Relaxed structures: I4/mcm Hf2Si(001) on Cmcm LaRh(010)

2 cells of Hf2Si(001) on 5 of LaRh(010), with [1-10] along [201]; the film is strained by −0.9% and −4.1% in the plane and +1.7% along its normal. The learned potential PET-MAD placed the film on the substrate, for up to three pairs of terminations. DFT then relaxed up to 6 Å on each side of the interface, with the rest of the substrate held and the rest of the film rigid, and the same atoms of each slab alone.

The interface (40 Hf, 20 La, 20 Rh and 20 Si atoms), relaxed in r2SCAN+rVV10:
100
Lattice="-7.9319 4.0978 0 -3.966 -8.1957 0 0 0 38.4" pbc="T T F"
La -5.954 -7.168 7.633
La -9.92 -3.07 7.633
La -5.954 -3.07 7.633
La -1.988 -3.07 7.633
La -5.954 1.028 7.633
Rh -7.944 -5.124 8.207
Rh -3.978 -5.124 8.207
Rh -7.944 -1.026 8.207
Rh -3.978 -1.026 8.207
Rh -7.944 3.072 8.207
Rh -3.966 -7.171 10.212
Rh -7.932 -3.073 10.212
Rh -3.966 -3.073 10.212
Rh -7.932 1.025 10.212
Rh -3.966 1.025 10.212
La -5.954 -5.119 10.736
La -9.92 -1.022 10.736
La -5.954 -1.021 10.736
La -1.988 -1.022 10.736
La -5.954 3.076 10.736
La -4.052 -7.163 13.223
La -7.85 -3.037 13.178
La -7.897 1.045 13.223
La -4.009 1.05 13.221
La -3.941 -3.084 13.304
Rh -9.914 -5.031 13.778
Rh -6.021 -5.525 14.134
Rh -5.864 -1.493 14.334
Rh -1.903 -1.67 14.399
Rh -9.868 -1.883 14.518
La -7.986 -4.572 16.184
La -7.962 -0.541 16.169
La -3.878 -0.489 16.231
La -7.875 3.575 16.198
La -3.973 -4.59 16.308
Rh -5.997 -6.405 17.153
Rh -1.954 -2.795 17.169
Rh -5.708 -2.494 17.207
Rh -10.162 -2.629 17.254
Rh -5.956 1.501 17.908
Hf -4.34 -6.969 19.223
Hf -9.652 -4.321 19.247
Hf -6.25 -4.25 19.2
Hf -3.612 -2.332 19.221
Hf -9.633 -0.944 19.212
Hf -6.237 -0.89 19.234
Hf -3.628 1.245 19.225
Hf -8.287 1.767 19.21
Si -3.978 -4.652 20.588
Si -7.939 -2.603 20.585
Si -1.993 -0.552 20.553
Si -5.961 1.493 20.602
Hf -5.7 -6.343 21.905
Hf -8.193 -5.016 21.889
Hf -2.255 -2.958 21.908
Hf -5.573 -2.862 21.907
Hf -10.311 -2.342 21.91
Hf -4.362 -0.297 21.885
Hf -7.693 -0.188 21.893
Hf -7.558 3.289 21.889
Si -3.976 -4.651 23.206
Si -7.94 -2.601 23.198
Si -1.994 -0.553 23.203
Si -5.959 1.497 23.205
Hf -4.226 -7.063 24.503
Hf -6.346 -4.395 24.505
Hf -9.675 -4.287 24.506
Hf -3.726 -2.238 24.506
Hf -6.209 -0.917 24.503
Hf -9.539 -0.812 24.505
Hf -3.59 1.237 24.505
Hf -8.329 1.752 24.505
Si -3.976 -4.651 25.819
Si -7.941 -2.601 25.812
Si -1.992 -0.552 25.812
Si -5.959 1.496 25.819
Hf -5.708 -6.336 27.147
Hf -8.193 -5.015 27.146
Hf -2.244 -2.966 27.146
Hf -5.572 -2.859 27.144
Hf -10.314 -2.346 27.149
Hf -4.365 -0.297 27.149
Hf -7.691 -0.19 27.147
Hf -7.555 3.288 27.144
Si -3.976 -4.649 28.454
Si -7.941 -2.604 28.458
Si -1.992 -0.555 28.458
Si -5.959 1.497 28.454
Hf -4.311 -7.017 29.788
Hf -9.588 -4.334 29.795
Hf -6.308 -4.311 29.787
Hf -3.639 -2.285 29.795
Hf -9.573 -0.89 29.781
Hf -6.294 -0.871 29.788
Hf -3.624 1.159 29.781
Hf -8.291 1.835 29.787
Si -3.973 -4.651 30.968
Si -7.94 -2.6 30.965
Si -1.991 -0.551 30.965
Si -5.956 1.496 30.968

The strained slab of I4/mcm Hf2Si(001) alone (40 Hf and 20 Si atoms), relaxed in r2SCAN+rVV10:
60
Lattice="-7.9319 4.0978 0 -3.966 -8.1957 0 0 0 25.6" pbc="T T F"
Hf -4.267 -7.061 6.978
Hf -6.317 -4.36 6.957
Hf -9.632 -4.319 6.979
Hf -3.683 -2.27 6.978
Hf -9.562 -0.868 6.961
Hf -6.25 -0.914 6.978
Hf -3.614 1.18 6.96
Hf -8.3 1.788 6.957
Si -3.975 -4.665 8.224
Si -7.94 -2.616 8.219
Si -1.991 -0.567 8.219
Si -5.958 1.482 8.224
Hf -5.7 -6.352 9.535
Hf -8.198 -5.027 9.535
Hf -2.249 -2.978 9.535
Hf -5.574 -2.88 9.537
Hf -10.306 -2.352 9.536
Hf -4.357 -0.303 9.536
Hf -7.683 -0.205 9.536
Hf -7.557 3.267 9.537
Si -3.975 -4.664 10.864
Si -7.94 -2.616 10.868
Si -1.991 -0.567 10.868
Si -5.958 1.482 10.864
Hf -4.224 -7.077 12.172
Hf -6.344 -4.409 12.173
Hf -9.673 -4.301 12.174
Hf -3.724 -2.252 12.174
Hf -6.207 -0.93 12.172
Hf -9.537 -0.826 12.173
Hf -3.588 1.223 12.173
Hf -8.327 1.738 12.173
Si -3.975 -4.665 13.487
Si -7.939 -2.615 13.481
Si -1.99 -0.566 13.481
Si -5.958 1.482 13.487
Hf -5.706 -6.35 14.815
Hf -8.191 -5.029 14.814
Hf -2.242 -2.98 14.814
Hf -5.57 -2.873 14.812
Hf -10.312 -2.36 14.817
Hf -4.363 -0.311 14.817
Hf -7.689 -0.204 14.815
Hf -7.553 3.274 14.812
Si -3.975 -4.663 16.122
Si -7.939 -2.618 16.126
Si -1.99 -0.569 16.126
Si -5.957 1.483 16.122
Hf -9.571 -0.904 17.449
Hf -3.622 1.145 17.449
Hf -4.31 -7.031 17.456
Hf -9.587 -4.348 17.463
Hf -6.306 -4.325 17.456
Hf -3.638 -2.299 17.463
Hf -6.293 -0.885 17.456
Hf -8.29 1.821 17.456
Si -3.972 -4.665 18.636
Si -7.938 -2.614 18.634
Si -1.989 -0.565 18.634
Si -5.955 1.482 18.636

The interface (40 Hf, 20 La, 20 Rh and 20 Si atoms), relaxed in r2SCAN+rVV10:
100
Lattice="-7.9319 4.0978 0 -3.966 -8.1957 0 0 0 38.4" pbc="T T F"
La -5.954 -7.168 7.582
La -9.92 -3.07 7.582
La -5.954 -3.07 7.582
La -1.988 -3.07 7.582
La -5.954 1.028 7.582
Rh -7.944 -5.124 8.155
Rh -3.978 -5.124 8.155
Rh -7.944 -1.026 8.155
Rh -3.978 -1.026 8.155
Rh -7.944 3.072 8.155
Rh -3.966 -7.171 10.16
Rh -7.932 -3.073 10.16
Rh -3.966 -3.073 10.16
Rh -7.932 1.025 10.16
Rh -3.966 1.025 10.16
La -5.954 -5.119 10.684
La -9.92 -1.022 10.684
La -5.954 -1.021 10.684
La -1.988 -1.022 10.684
La -5.954 3.076 10.684
La -4.016 -7.146 13.012
La -7.968 -3.016 13.141
La -8.028 0.939 13.19
La -3.95 1.049 13.238
La -3.85 -3.257 13.405
Rh -5.953 -1.182 13.691
Rh -2.011 -0.884 13.81
Rh -10.053 -1.145 14.318
Rh -6.089 -4.44 14.454
Rh -10.063 -4.11 14.534
Rh -5.939 1.139 15.298
La -5.103 -6.51 15.932
La -4.144 -1.239 16.223
La -7.931 2.64 16.222
La -7.822 -1.227 16.313
La -8.188 -4.948 16.428
Rh -2.138 -3.812 17.106
Rh -10.42 -2.761 17.148
Rh -5.471 -3.443 17.201
Si -5.87 0.911 17.874
Si -3.868 -5.056 18.032
Rh -1.933 -1.014 17.99
Hf -4.187 -7.538 19.275
Hf -9.559 -4.792 19.338
Hf -6.251 -4.758 19.33
Hf -9.467 -1.458 19.339
Hf -6.188 -1.506 19.295
Hf -3.491 0.692 19.276
Hf -8.272 1.22 19.298
Hf -3.547 -2.728 19.383
Si -3.888 -5.146 20.644
Si -5.874 0.955 20.588
Si -7.871 -3.131 20.695
Si -1.885 -1.046 20.658
Hf -8.123 -5.552 21.939
Hf -4.269 -0.8 21.926
Hf -7.585 -0.709 21.939
Hf -7.455 2.751 21.918
Hf -5.604 -6.844 21.957
Hf -2.15 -3.481 21.96
Hf -5.481 -3.381 21.959
Hf -10.241 -2.861 21.953
Si -5.869 0.971 23.249
Si -3.882 -5.162 23.272
Si -7.86 -3.125 23.252
Si -1.895 -1.067 23.26
Hf -4.134 -7.582 24.562
Hf -6.254 -4.914 24.564
Hf -9.583 -4.805 24.565
Hf -3.634 -2.756 24.565
Hf -6.117 -1.435 24.562
Hf -9.447 -1.33 24.564
Hf -3.498 0.719 24.564
Hf -8.237 1.233 24.564
Si -3.882 -5.17 25.864
Si -7.848 -3.121 25.889
Si -1.899 -1.072 25.889
Si -5.865 0.977 25.864
Hf -5.613 -6.851 27.209
Hf -8.102 -5.537 27.209
Hf -2.153 -3.488 27.209
Hf -5.478 -3.382 27.204
Hf -10.222 -2.862 27.211
Hf -4.273 -0.813 27.211
Hf -7.596 -0.705 27.209
Hf -7.461 2.765 27.204
Si -3.885 -5.169 28.508
Si -7.848 -3.121 28.484
Si -1.899 -1.072 28.484
Si -5.868 0.978 28.508
Hf -4.205 -7.558 29.779
Hf -9.515 -4.829 29.774
Hf -6.233 -4.818 29.795
Hf -3.567 -2.78 29.774
Hf -9.463 -1.414 29.785
Hf -6.188 -1.411 29.779
Hf -3.514 0.635 29.785
Hf -8.216 1.329 29.795
Si -3.878 -5.165 31.009
Si -5.861 0.982 31.009

The strained slab of I4/mcm Hf2Si(001) alone (40 Hf and 20 Si atoms), relaxed in r2SCAN+rVV10:
60
Lattice="-7.9319 4.0978 0 -3.966 -8.1957 0 0 0 25.92" pbc="T T F"
Si -3.895 -5.194 6.541
Si -5.878 0.953 6.541
Hf -4.201 -7.613 7.769
Hf -6.271 -4.871 7.769
Hf -9.539 -4.824 7.769
Hf -3.589 -2.775 7.769
Hf -6.183 -1.466 7.769
Hf -9.451 -1.418 7.769
Hf -3.502 0.629 7.769
Hf -8.254 1.278 7.769
Si -3.895 -5.194 9.005
Si -7.861 -3.145 9.028
Si -1.912 -1.096 9.029
Si -5.878 0.953 9.005
Hf -5.617 -6.877 10.316
Hf -8.122 -5.559 10.315
Hf -2.173 -3.51 10.316
Hf -5.492 -3.413 10.313
Hf -10.23 -2.877 10.313
Hf -4.282 -0.828 10.313
Hf -7.6 -0.731 10.316
Hf -7.474 2.734 10.313
Si -7.861 -3.145 11.649
Si -1.912 -1.096 11.649
Si -3.895 -5.193 11.664
Si -5.878 0.954 11.664
Hf -4.145 -7.606 12.958
Hf -6.265 -4.938 12.96
Hf -9.594 -4.829 12.961
Hf -3.645 -2.78 12.961
Hf -6.128 -1.459 12.958
Hf -9.458 -1.354 12.96
Hf -3.509 0.695 12.96
Hf -8.248 1.209 12.96
Si -3.893 -5.193 14.261
Si -7.859 -3.145 14.285
Si -1.91 -1.096 14.285
Si -5.876 0.953 14.261
Hf -5.624 -6.875 15.605
Hf -8.113 -5.561 15.605
Hf -2.164 -3.512 15.605
Hf -5.489 -3.405 15.601
Hf -10.233 -2.886 15.607
Hf -4.285 -0.837 15.607
Hf -7.607 -0.728 15.605
Hf -7.472 2.741 15.601
Si -3.896 -5.192 16.904
Si -7.859 -3.145 16.881
Si -1.91 -1.096 16.881
Si -5.879 0.955 16.904
Hf -4.216 -7.581 18.175
Hf -9.527 -4.853 18.17
Hf -6.244 -4.842 18.191
Hf -3.578 -2.804 18.17
Hf -9.474 -1.438 18.181
Hf -6.199 -1.435 18.175
Hf -3.525 0.611 18.181
Hf -8.227 1.305 18.191
Si -3.89 -5.188 19.406
Si -5.872 0.958 19.406

The interface (40 Hf, 20 La, 20 Rh and 20 Si atoms), relaxed in r2SCAN+rVV10:
100
Lattice="-7.9319 4.0978 0 -3.966 -8.1957 0 0 0 35.84" pbc="T T F"
La -5.954 -7.168 6.722
La -9.92 -3.07 6.722
La -5.954 -3.07 6.722
La -1.988 -3.07 6.722
La -5.954 1.028 6.722
Rh -7.944 -5.124 7.295
Rh -3.978 -5.124 7.295
Rh -7.944 -1.026 7.295
Rh -3.978 -1.026 7.295
Rh -7.944 3.072 7.295
Rh -3.966 -7.171 9.301
Rh -7.932 -3.073 9.301
Rh -3.966 -3.073 9.301
Rh -7.932 1.025 9.301
Rh -3.966 1.025 9.301
La -5.954 -5.119 9.824
La -9.92 -1.022 9.824
La -5.954 -1.021 9.824
La -1.988 -1.022 9.824
La -5.954 3.076 9.824
La -3.963 1.119 12.228
La -7.863 -3.126 12.253
La -3.987 -7.177 12.355
La -3.98 -3.124 12.367
La -8.001 1.011 12.517
Rh -9.859 -1.091 12.807
Rh -5.956 -0.994 12.915
Rh -5.885 -5.126 13.038
Rh -1.987 -0.925 12.97
Rh -5.974 2.886 12.956
Rh -9.747 -3.198 14.732
La -4.002 -0.601 15.084
Rh -5.736 -6.857 15.287
Rh -6.185 1.054 15.303
La -7.992 -5.236 15.461
La -3.304 -5.099 15.505
La -7.49 -1.628 15.52
La -8.061 3.253 15.629
Rh -1.942 -3.171 16.733
Rh -5.303 -3.129 16.764
Si -9.632 -3.358 17.233
Si -7.511 0.7 17.332
Si -5.616 -5.57 17.37
Si -3.543 -1.579 17.63
Hf -7.232 -3.771 18.689
Hf -9.181 -1.067 18.73
Hf -5.965 -1.133 18.717
Hf -3.31 0.916 18.695
Hf -5.903 2.402 18.681
Hf -3.953 -7.23 18.783
Hf -3.858 -3.933 18.878
Hf -1.183 -1.722 18.906
Si -5.632 -5.559 20.072
Si -9.544 -3.464 20.079
Si -3.604 -1.469 20.089
Si -7.507 0.63 20.095
Hf -3.218 -5.795 21.374
Hf -7.957 -5.269 21.353
Hf -1.981 -3.235 21.399
Hf -5.335 -3.137 21.388
Hf -7.798 -1.795 21.357
Hf -1.881 0.245 21.362
Hf -5.168 0.348 21.358
Hf -7.282 3.035 21.371
Si -5.592 -5.54 22.688
Si -9.535 -3.477 22.679
Si -3.599 -1.442 22.703
Si -7.541 0.608 22.685
Hf -3.979 -7.329 23.996
Hf -3.843 -3.851 23.995
Hf -7.172 -3.746 23.996
Hf -1.224 -1.697 23.996
Hf -5.962 -1.183 23.996
Hf -9.291 -1.074 23.997
Hf -3.342 0.975 23.997
Hf -5.826 2.296 23.995
Si -5.573 -5.537 25.311
Si -9.54 -3.488 25.316
Si -3.591 -1.439 25.316
Si -7.556 0.61 25.311
Hf -3.209 -5.799 26.634
Hf -7.942 -5.275 26.638
Hf -1.994 -3.226 26.638
Hf -5.318 -3.126 26.639
Hf -7.814 -1.8 26.637
Hf -1.865 0.249 26.637
Hf -5.191 0.347 26.634
Hf -7.301 3.02 26.639
Si -5.573 -5.538 27.909
Si -9.542 -3.487 27.901
Si -3.593 -1.438 27.901
Si -7.556 0.609 27.909
Hf -3.938 -7.269 29.2
Hf -7.208 -3.799 29.192
Hf -3.901 -3.832 29.183
Hf -1.26 -1.75 29.192
Hf -9.232 -1.097 29.184
Hf -5.921 -1.122 29.2
Hf -3.283 0.952 29.184
Hf -5.885 2.314 29.183

The strained slab of I4/mcm Hf2Si(001) alone (40 Hf and 20 Si atoms), relaxed in r2SCAN+rVV10:
60
Lattice="-7.9319 4.0978 0 -3.966 -8.1957 0 0 0 25.6" pbc="T T F"
Si -5.569 -5.555 7.03
Si -9.535 -3.506 7.031
Si -3.586 -1.457 7.031
Si -7.552 0.592 7.03
Hf -3.953 -7.292 8.214
Hf -7.186 -3.818 8.214
Hf -3.885 -3.842 8.209
Hf -1.237 -1.769 8.214
Hf -9.236 -1.122 8.209
Hf -5.936 -1.145 8.214
Hf -3.287 0.927 8.209
Hf -5.868 2.305 8.209
Si -5.569 -5.555 9.498
Si -9.535 -3.506 9.499
Si -3.586 -1.457 9.499
Si -7.552 0.592 9.498
Hf -3.199 -5.814 10.801
Hf -7.939 -5.296 10.801
Hf -1.99 -3.247 10.801
Hf -5.314 -3.142 10.803
Hf -7.808 -1.822 10.802
Hf -1.859 0.227 10.802
Hf -5.182 0.333 10.801
Hf -7.297 3.005 10.803
Si -5.569 -5.555 12.146
Si -9.535 -3.506 12.143
Si -3.586 -1.457 12.143
Si -7.552 0.591 12.146
Hf -3.973 -7.348 13.425
Hf -3.836 -3.869 13.424
Hf -7.166 -3.764 13.425
Hf -1.217 -1.716 13.425
Hf -5.956 -1.201 13.425
Hf -9.285 -1.093 13.426
Hf -3.336 0.956 13.426
Hf -5.819 2.277 13.424
Si -5.567 -5.555 14.74
Si -9.534 -3.506 14.745
Si -3.585 -1.458 14.745
Si -7.55 0.592 14.74
Hf -3.202 -5.818 16.063
Hf -7.936 -5.293 16.067
Hf -1.987 -3.244 16.067
Hf -5.311 -3.145 16.068
Hf -7.808 -1.819 16.066
Hf -1.859 0.23 16.066
Hf -5.185 0.329 16.063
Hf -7.294 3.002 16.068
Si -5.566 -5.557 17.338
Si -9.536 -3.506 17.33
Si -3.587 -1.457 17.33
Si -7.549 0.59 17.338
Hf -3.932 -7.287 18.629
Hf -3.895 -3.851 18.612
Hf -7.202 -3.818 18.621
Hf -1.253 -1.769 18.621
Hf -9.225 -1.115 18.613
Hf -5.915 -1.141 18.629
Hf -3.276 0.934 18.613
Hf -5.878 2.296 18.612
